Relaxed crystal structures

La3InTe2 (Immm), relaxed in r2SCAN:
{"group": "Immm", "cell": {"a": 4.503, "b": 6.531, "c": 14.232}, "sites": [["La", "2a", 0, 0, 0], ["La", "4i", 0, 0, 0.334], ["In", "2d", 0.5, 0, 0.5], ["Te", "4j", 0.5, 0, 0.1678]]}

La3InTe2 (C2/m), relaxed in r2SCAN:
{"group": "C2/m", "cell": {"a": 7.995, "b": 13.835, "c": 8.056, "beta": 109.27}, "sites": [["In", "4g", 0, 0.168, 0], ["Te", "2b", 0, 0.5, 0], ["Te", "2c", 0, 0, 0.5], ["Te", "4h", 0, 0.3363, 0.5], ["La", "4i", 0.2428, 0, 0.2424], ["La", "8j", 0.2501, 0.3315, 0.2445]]}
